Relaxed structures: Ti4CoAg

One point defect at a time was put into Ti4CoAg: Ti vacancy (13-fold site); Ag-on-Co antisite; Ag vacancy. The perfect cell has 24 atoms. Its lattice was held, and the atoms relaxed.

Ti4CoAg (P4/mmm), spin-polarized, relaxed in r2SCAN:
{"group": "P4/mmm", "cell": {"a": 2.967, "c": 10.738}, "sites": [["Ag", "1d", 0.5, 0.5, 0.5], ["Co", "1a", 0, 0, 0], ["Ti", "2g", 0, 0, 0.3123], ["Ti", "2h", 0.5, 0.5, 0.1404]]}

A neutral Ti vacancy (13-fold site) in Ti4CoAg (P4/mmm), 24-atom cell, spin-polarized, relaxed in r2SCAN:
{"group": "I4mm", "cell": {"a": 5.935, "c": 21.476}, "sites": [["Ag", "2a", 0, 0, 0.4985], ["Ag", "2a", 0, 0, 0.9974], ["Ag", "4b", 0, 0.5, 0.4995], ["Co", "8c", 0.2481, 0.2481, 0.7514], ["Ti", "2a", 0, 0, 0.1846], ["Ti", "2a", 0, 0, 0.6828], ["Ti", "2a", 0, 0, 0.8223], ["Ti", "4b", 0, 0.5, 0.1806], ["Ti", "4b", 0, 0.5, 0.3156], ["Ti", "8c", 0.2492, 0.2492, 0.0946], ["Ti", "8c", 0.2495, 0.2495, 0.4048]]}

A neutral Ti vacancy (13-fold site) in Ti4CoAg (P4/mmm), 24-atom cell, spin-polarized, relaxed in PBEsol:
{"group": "I4mm", "cell": {"a": 5.864, "c": 21.248}, "sites": [["Ag", "2a", 0, 0, 0.4993], ["Ag", "2a", 0, 0, 0.9972], ["Ag", "4b", 0, 0.5, 0.4996], ["Co", "8c", 0.2467, 0.2467, 0.7507], ["Ti", "2a", 0, 0, 0.1866], ["Ti", "2a", 0, 0, 0.6823], ["Ti", "2a", 0, 0, 0.8218], ["Ti", "4b", 0, 0.5, 0.1809], ["Ti", "4b", 0, 0.5, 0.3169], ["Ti", "8c", 0.2482, 0.2482, 0.0947], ["Ti", "8c", 0.2494, 0.2494, 0.4042]]}

A neutral Ag-on-Co antisite in Ti4CoAg (P4/mmm), 24-atom cell, spin-polarized, relaxed in r2SCAN:
{"group": "I4/mmm", "cell": {"a": 5.935, "c": 21.476}, "sites": [["Ag", "2a", 0, 0, 0], ["Ag", "8f", 0.25, 0.25, 0.25], ["Co", "2b", 0, 0, 0.5], ["Co", "4c", 0, 0.5, 0], ["Ti", "4e", 0, 0, 0.1579], ["Ti", "4e", 0, 0, 0.3401], ["Ti", "8g", 0, 0.5, 0.1585], ["Ti", "16m", 0.2422, 0.2422, 0.426]]}

A neutral Ag-on-Co antisite in Ti4CoAg (P4/mmm), 24-atom cell, spin-polarized, relaxed in PBEsol:
{"group": "I4/mmm", "cell": {"a": 5.864, "c": 21.248}, "sites": [["Ag", "2a", 0, 0, 0], ["Ag", "8f", 0.25, 0.25, 0.25], ["Co", "2b", 0, 0, 0.5], ["Co", "4c", 0, 0.5, 0], ["Ti", "4e", 0, 0, 0.157], ["Ti", "4e", 0, 0, 0.3405], ["Ti", "8g", 0, 0.5, 0.1576], ["Ti", "16m", 0.2427, 0.2427, 0.4271]]}

A neutral Ag vacancy in Ti4CoAg (P4/mmm), 24-atom cell, spin-polarized, relaxed in r2SCAN:
{"group": "I4/mmm", "cell": {"a": 5.935, "c": 21.476}, "sites": [["Ag", "2a", 0, 0, 0], ["Ag", "4c", 0, 0.5, 0], ["Co", "8f", 0.25, 0.25, 0.25], ["Ti", "4e", 0, 0, 0.1788], ["Ti", "4e", 0, 0, 0.3203], ["Ti", "8g", 0, 0.5, 0.1797], ["Ti", "16m", 0.2488, 0.2488, 0.4068]]}

A neutral Ag vacancy in Ti4CoAg (P4/mmm), 24-atom cell, spin-polarized, relaxed in PBEsol:
{"group": "I4/mmm", "cell": {"a": 5.864, "c": 21.248}, "sites": [["Ag", "2a", 0, 0, 0], ["Ag", "4c", 0, 0.5, 0], ["Co", "8f", 0.25, 0.25, 0.25], ["Ti", "4e", 0, 0, 0.1787], ["Ti", "4e", 0, 0, 0.3198], ["Ti", "8g", 0, 0.5, 0.1798], ["Ti", "16m", 0.2479, 0.2479, 0.407]]}
